Relaxed structures: I4/mmm La2O2Te(101) on F-43m AlAs(110)

4 cells of La2O2Te(101) on 5 of AlAs(110), with [11-1] along [1-1-2]; the film is strained by +3.8% and −3.0% in the plane and +0.0% along its normal. The learned potential PET-MAD placed the film on the substrate, for up to three pairs of terminations. DFT then relaxed up to 6 Å on each side of the interface, with the rest of the substrate held and the rest of the film rigid, and the same atoms of each slab alone.

The strained slab of I4/mmm La2O2Te(101) alone (40 La, 40 O and 20 Te atoms), relaxed in r2SCAN+rVV10:
100
Lattice="4.0073 5.6672 0 -12.0219 11.3344 0 0 0 32" pbc="T T F"
La 1.975 6.953 7.055
La -2.032 8.37 7.055
La -6.039 9.787 7.055
La -10.046 11.204 7.055
O 0.28 1.452 7.192
O 0.28 8.536 7.192
O -3.727 9.953 7.192
O -7.734 11.37 7.192
Te -0.74 5.36 8.115
Te -4.747 6.776 8.115
Te -4.747 13.86 8.115
Te -8.754 15.277 8.115
O -1.806 1.941 9.149
O -1.807 9.025 9.149
O -5.814 10.442 9.149
O -9.821 11.859 9.149
La 0.567 2.296 9.377
La -3.44 3.713 9.377
La -3.44 10.797 9.377
La -7.447 12.214 9.377
La 1.634 5.994 10.796
La -2.373 7.411 10.796
La -6.38 8.827 10.796
La -10.387 10.244 10.796
O 0.006 0.692 11.091
O 0.006 7.776 11.091
O -4.001 9.193 11.091
O -8.008 10.61 11.091
Te -1.099 4.325 12.075
Te -5.106 5.742 12.075
Te -5.106 12.826 12.075
Te -9.114 14.243 12.075
O 1.823 6.527 13.06
O -2.184 7.944 13.06
O -6.191 9.361 13.06
O -10.198 10.778 13.06
La 0.176 1.182 13.399
La 0.176 8.265 13.399
La -3.831 9.682 13.399
La -7.838 11.099 13.399
La 1.282 4.894 14.676
La -2.725 6.311 14.676
La -6.732 7.728 14.676
La -6.732 14.812 14.676
O 3.637 5.219 15.015
O -0.37 6.636 15.015
O -4.377 8.053 15.015
O -8.384 9.47 15.015
Te -1.46 3.176 16
Te -1.46 10.26 16
Te -5.468 11.677 16
Te -9.475 13.094 16
O 1.462 5.378 16.985
O -2.545 6.795 16.985
O -6.552 8.212 16.985
O -6.552 15.296 16.985
La 3.822 5.7 17.324
La -0.185 7.117 17.324
La -4.192 8.533 17.324
La -8.199 9.95 17.324
La 0.921 3.745 18.601
La -3.086 5.162 18.601
La -3.086 12.246 18.601
La -7.093 13.663 18.601
O -0.731 5.487 18.94
O -4.738 6.904 18.94
O -8.745 8.321 18.94
O -8.745 15.405 18.94
Te -1.821 2.028 19.925
Te -1.821 9.111 19.925
Te -5.829 10.528 19.925
Te -9.836 11.945 19.925
O 1.092 4.252 20.898
O -2.915 5.669 20.898
O -6.923 7.085 20.898
O -6.923 14.169 20.898
La -0.537 6.031 21.183
La -4.544 7.448 21.183
La -8.551 8.865 21.183
La -8.551 15.949 21.183
La 0.532 2.641 22.582
La -3.476 4.058 22.582
La -3.476 11.142 22.582
La -7.483 12.559 22.582
O -1.103 4.417 22.816
O -5.11 5.834 22.816
O -5.11 12.918 22.816
O -9.117 14.335 22.816
Te 1.838 6.696 23.928
Te -2.169 8.112 23.928
Te -6.176 9.529 23.928
Te -10.184 10.946 23.928
O 0.813 3.471 24.753
O -3.194 4.888 24.753
O -3.194 11.972 24.753
O -7.202 13.389 24.753
La -0.881 5.053 24.915
La -4.888 6.47 24.915
La -4.888 13.554 24.915
La -8.895 14.971 24.915
